Relaxed structures from a DFT study of AlCpCl adsorbed on Al/Sc-terminated Al3Sc(111)

They can include metastable forms and reference structures, such as a clean host or a free molecule. Learned potentials proposed many of the starting structures, and made any amorphous part.

A slab (Al49C5ClH5Sc16), relaxed in rev-vdW-DF2 with the first 32 atoms held:
76
Lattice="11.5808 0 0 -5.7904 10.0292 0 0 0 25" pbc="T T F"
Sc 0 0 6
Al 2.895 0 6
Sc 5.79 0 6
Al 8.686 0 6
Al -1.448 2.507 6
Al 1.448 2.507 6
Al 4.343 2.507 6
Al 7.238 2.507 6
Sc -2.895 5.015 6
Al 0 5.015 6
Sc 2.895 5.015 6
Al 5.79 5.015 6
Al -4.343 7.522 6
Al -1.448 7.522 6
Al 1.448 7.522 6
Al 4.343 7.522 6
Al 1.448 0.836 8.364
Al 4.343 0.836 8.364
Al 7.238 0.836 8.364
Al 10.133 0.836 8.364
Sc 0 3.343 8.364
Al 2.895 3.343 8.364
Sc 5.79 3.343 8.364
Al 8.686 3.343 8.364
Al -1.448 5.85 8.364
Al 1.448 5.85 8.364
Al 4.343 5.85 8.364
Al 7.238 5.85 8.364
Sc -2.895 8.358 8.364
Al 0 8.358 8.364
Sc 2.895 8.358 8.364
Al 5.79 8.358 8.364
Sc 2.894 1.677 10.723
Sc 8.665 1.665 10.679
Sc -0.003 6.695 10.71
Sc 5.785 6.69 10.704
Al 0 1.702 10.801
Al 5.784 1.713 10.767
Al -1.446 4.191 10.762
Al 1.422 4.176 10.756
Al 4.375 4.17 10.759
Al 7.22 4.18 10.786
Al -2.903 6.718 10.809
Al 2.898 6.735 10.769
Al -4.343 9.19 10.795
Al -1.484 9.179 10.772
Al 1.473 9.177 10.761
Al 4.337 9.187 10.787
Al 10.002 2.483 13.014
Al 0.038 4.968 13.132
Sc 2.918 5.031 13.054
Sc 0.004 10.026 13.056
Al 1.59 2.529 13.224
Al 4.398 2.545 13.233
Al 7.192 2.506 13.19
Sc -2.859 5.007 13.238
Al 5.797 5.006 13.236
Al -4.316 7.529 13.217
Al 4.33 7.524 13.23
Al -1.446 7.554 13.224
Al -2.858 9.976 13.184
Al 2.857 9.976 13.184
Sc 0.009 0.03 13.26
Al 1.467 7.532 13.257
Al -0.213 2.323 15.15
H -3.169 5.718 15.659
Cl 0.051 0.21 15.944
C -2.587 4.835 15.957
H -0.524 5.645 16.04
C -1.213 4.813 16.172
H 7.386 3.309 16.334
C 8.44 3.578 16.379
C -0.853 3.509 16.71
C 9.461 2.785 16.867
H 9.36 1.784 17.282
H -0.033 3.406 17.432

A slab (Al49C5ClH5Sc16), relaxed in rev-vdW-DF2 with the first 32 atoms held:
76
Lattice="11.5808 0 0 -5.7904 10.0292 0 0 0 25" pbc="T T F"
Sc 0 0 6
Al 2.895 0 6
Sc 5.79 0 6
Al 8.686 0 6
Al -1.448 2.507 6
Al 1.448 2.507 6
Al 4.343 2.507 6
Al 7.238 2.507 6
Sc -2.895 5.015 6
Al 0 5.015 6
Sc 2.895 5.015 6
Al 5.79 5.015 6
Al -4.343 7.522 6
Al -1.448 7.522 6
Al 1.448 7.522 6
Al 4.343 7.522 6
Al 1.448 0.836 8.364
Al 4.343 0.836 8.364
Al 7.238 0.836 8.364
Al 10.133 0.836 8.364
Sc 0 3.343 8.364
Al 2.895 3.343 8.364
Sc 5.79 3.343 8.364
Al 8.686 3.343 8.364
Al -1.448 5.85 8.364
Al 1.448 5.85 8.364
Al 4.343 5.85 8.364
Al 7.238 5.85 8.364
Sc -2.895 8.358 8.364
Al 0 8.358 8.364
Sc 2.895 8.358 8.364
Al 5.79 8.358 8.364
Sc 2.901 1.666 10.701
Sc 8.676 1.668 10.697
Sc 0 6.692 10.701
Sc 5.789 6.69 10.697
Al 0 1.71 10.766
Al 5.786 1.721 10.78
Al -1.47 4.168 10.752
Al 1.454 4.168 10.781
Al 4.346 4.181 10.813
Al 7.216 4.175 10.816
Al -2.9 6.702 10.79
Al 2.896 6.705 10.811
Al -4.308 9.174 10.76
Al -1.472 9.184 10.76
Al 1.468 9.194 10.755
Al 4.31 9.177 10.765
Al -0.028 4.867 13.005
Sc -5.782 10.02 13.044
Sc 5.794 0.015 13.065
Al 1.439 2.447 13.211
Al -1.429 2.475 13.191
Al 4.375 2.517 13.223
Sc -2.857 5.03 13.242
Al 5.804 4.994 13.212
Al -4.326 7.553 13.213
Al -1.43 7.56 13.152
Al 1.486 7.621 13.212
Al 4.369 7.561 13.199
Al -2.893 9.998 13.248
Al 2.9 10.025 13.232
Al 7.23 2.515 13.255
Sc 2.874 5.027 13.289
Al 0.766 5.964 15.184
H 7.954 5.12 15.654
Cl 2.739 5.13 15.963
C -2.574 5.173 15.966
H -2.241 7.363 16.09
C -1.87 6.348 16.215
H 9.521 3.011 16.303
C -1.767 4.058 16.371
C -0.57 5.995 16.762
C -0.572 4.535 16.881
H 0.238 3.938 17.296
H -0.061 6.643 17.485

A slab (Al49C5ClH5Sc16), relaxed in rev-vdW-DF2 with the first 32 atoms held:
76
Lattice="11.5808 0 0 -5.7904 10.0292 0 0 0 25" pbc="T T F"
Sc 0 0 6
Al 2.895 0 6
Sc 5.79 0 6
Al 8.686 0 6
Al -1.448 2.507 6
Al 1.448 2.507 6
Al 4.343 2.507 6
Al 7.238 2.507 6
Sc -2.895 5.015 6
Al 0 5.015 6
Sc 2.895 5.015 6
Al 5.79 5.015 6
Al -4.343 7.522 6
Al -1.448 7.522 6
Al 1.448 7.522 6
Al 4.343 7.522 6
Al 1.448 0.836 8.364
Al 4.343 0.836 8.364
Al 7.238 0.836 8.364
Al 10.133 0.836 8.364
Sc 0 3.343 8.364
Al 2.895 3.343 8.364
Sc 5.79 3.343 8.364
Al 8.686 3.343 8.364
Al -1.448 5.85 8.364
Al 1.448 5.85 8.364
Al 4.343 5.85 8.364
Al 7.238 5.85 8.364
Sc -2.895 8.358 8.364
Al 0 8.358 8.364
Sc 2.895 8.358 8.364
Al 5.79 8.358 8.364
Sc 2.879 1.667 10.703
Sc 8.685 1.667 10.7
Sc -0.004 6.684 10.696
Sc 5.785 6.695 10.695
Al -0.003 1.696 10.761
Al 5.772 1.669 10.781
Al -1.442 4.175 10.787
Al 1.404 4.157 10.767
Al 4.364 4.161 10.763
Al 7.229 4.201 10.752
Al -2.897 6.703 10.814
Al 2.89 6.723 10.77
Al -4.312 9.173 10.774
Al -1.458 9.186 10.816
Al 1.454 9.186 10.806
Al 4.326 9.172 10.758
Al 7.117 2.604 13.008
Al -1.427 2.478 13.146
Sc 2.879 5.011 13.051
Sc -5.784 10.019 13.07
Al 4.297 2.546 13.196
Al -0.003 4.986 13.219
Al 5.74 5.013 13.189
Sc 8.676 4.971 13.239
Al -4.333 7.528 13.238
Al -1.47 7.507 13.219
Al 1.466 7.495 13.187
Al 4.34 7.505 13.238
Al 2.953 9.939 13.199
Al -2.917 9.994 13.22
Sc 5.808 0.009 13.287
Al 1.418 2.51 13.261
Al 7.701 1.36 15.176
H -2.471 5.614 15.648
Cl 5.991 0.071 15.957
C 8.644 4.668 15.96
H -1.186 3.309 16.071
C 9.327 3.479 16.199
H 6.508 5.273 16.312
C 7.279 4.507 16.373
C 8.387 2.514 16.749
C 7.116 3.23 16.88
H 6.202 2.813 17.298
H 8.71 1.754 17.471

A slab (Al49C5ClH5Sc16), relaxed in rev-vdW-DF2 with the first 32 atoms held:
76
Lattice="11.5808 0 0 -5.7904 10.0292 0 0 0 25" pbc="T T F"
Sc 0 0 6
Al 2.895 0 6
Sc 5.79 0 6
Al 8.686 0 6
Al -1.448 2.507 6
Al 1.448 2.507 6
Al 4.343 2.507 6
Al 7.238 2.507 6
Sc -2.895 5.015 6
Al 0 5.015 6
Sc 2.895 5.015 6
Al 5.79 5.015 6
Al -4.343 7.522 6
Al -1.448 7.522 6
Al 1.448 7.522 6
Al 4.343 7.522 6
Al 1.448 0.836 8.364
Al 4.343 0.836 8.364
Al 7.238 0.836 8.364
Al 10.133 0.836 8.364
Sc 0 3.343 8.364
Al 2.895 3.343 8.364
Sc 5.79 3.343 8.364
Al 8.686 3.343 8.364
Al -1.448 5.85 8.364
Al 1.448 5.85 8.364
Al 4.343 5.85 8.364
Al 7.238 5.85 8.364
Sc -2.895 8.358 8.364
Al 0 8.358 8.364
Sc 2.895 8.358 8.364
Al 5.79 8.358 8.364
Sc 2.892 1.675 10.715
Sc 8.677 1.664 10.713
Al 1.426 4.155 10.748
Sc -0.015 6.68 10.744
Sc 5.78 6.686 10.716
Al -0.005 1.708 10.776
Al 5.785 1.708 10.76
Al -1.444 4.168 10.8
Al 4.364 4.162 10.753
Al 7.236 4.179 10.788
Al -2.904 6.703 10.804
Al 2.885 6.714 10.753
Al -4.322 9.182 10.768
Al -1.486 9.189 10.751
Al 1.46 9.175 10.751
Al 4.301 9.171 10.773
Sc 5.783 -0.001 13.036
Sc 2.887 5.01 13.039
Sc 11.573 -0.001 13.059
Al -1.418 2.479 13.193
Al 7.181 2.48 13.18
Al 0.036 4.949 13.214
Al 5.731 4.965 13.164
Al 1.459 7.537 13.164
Al -4.356 7.581 13.186
Al -1.479 7.596 13.219
Al -2.906 10.023 13.245
Al 1.444 2.502 13.256
Al 4.349 2.516 13.261
Sc 8.681 5.013 13.254
Al 4.318 7.526 13.276
Al 2.877 10.001 13.268
Al -1.149 6.034 15.505
Cl 8.377 4.844 15.781
H 1.435 7.855 16.046
H 1.6 5.227 16.62
C 0.685 7.268 16.571
C 0.771 5.887 16.866
H -0.968 8.747 16.891
C -0.582 7.736 17.006
C -0.439 5.49 17.51
C -1.276 6.648 17.608
H -0.68 4.494 17.872
H -2.269 6.682 18.047

A slab (Al49C5ClH5Sc16), relaxed in rev-vdW-DF2 with the first 32 atoms held:
76
Lattice="11.5808 0 0 -5.7904 10.0292 0 0 0 25" pbc="T T F"
Sc 0 0 6
Al 2.895 0 6
Sc 5.79 0 6
Al 8.686 0 6
Al -1.448 2.507 6
Al 1.448 2.507 6
Al 4.343 2.507 6
Al 7.238 2.507 6
Sc -2.895 5.015 6
Al 0 5.015 6
Sc 2.895 5.015 6
Al 5.79 5.015 6
Al -4.343 7.522 6
Al -1.448 7.522 6
Al 1.448 7.522 6
Al 4.343 7.522 6
Al 1.448 0.836 8.364
Al 4.343 0.836 8.364
Al 7.238 0.836 8.364
Al 10.133 0.836 8.364
Sc 0 3.343 8.364
Al 2.895 3.343 8.364
Sc 5.79 3.343 8.364
Al 8.686 3.343 8.364
Al -1.448 5.85 8.364
Al 1.448 5.85 8.364
Al 4.343 5.85 8.364
Al 7.238 5.85 8.364
Sc -2.895 8.358 8.364
Al 0 8.358 8.364
Sc 2.895 8.358 8.364
Al 5.79 8.358 8.364
Sc 2.9 1.691 10.717
Sc 8.678 1.684 10.723
Al 1.41 4.16 10.749
Al 4.384 4.17 10.747
Al 7.225 4.179 10.746
Al -2.88 6.696 10.726
Sc -0.011 6.686 10.734
Al 2.878 6.699 10.717
Al -0.002 1.673 10.795
Al 5.797 1.703 10.752
Al -1.417 4.155 10.755
Sc 5.788 6.711 10.77
Al -4.316 9.191 10.815
Al -1.475 9.183 10.768
Al 1.477 9.178 10.77
Al 4.327 9.208 10.778
Sc 5.803 0.005 13.047
Sc -2.872 4.997 13.032
Sc 2.899 4.992 12.977
Al 4.183 7.489 13.107
Al 2.952 0.011 13.168
Al 1.428 2.521 13.239
Al 4.371 2.49 13.213
Al 5.842 5.026 13.179
Al -4.231 7.47 13.217
Al 2.866 10.022 13.225
Sc 5.793 9.996 13.195
Al -1.431 2.518 13.262
Al 7.216 2.528 13.252
Al 0.01 4.975 13.259
Al -1.469 7.534 13.262
Al 1.439 7.516 13.279
Cl 6.12 8.442 15.171
Al 4.03 4.498 15.418
H 5.831 2.533 16.679
H 6.627 5.115 16.697
C 5.221 3.386 16.967
C 5.643 4.749 16.977
H 3.231 2.457 17.418
C 3.853 3.347 17.362
C 4.537 5.549 17.377
H 4.527 6.634 17.439
C 3.43 4.684 17.612
H 2.426 4.993 17.891
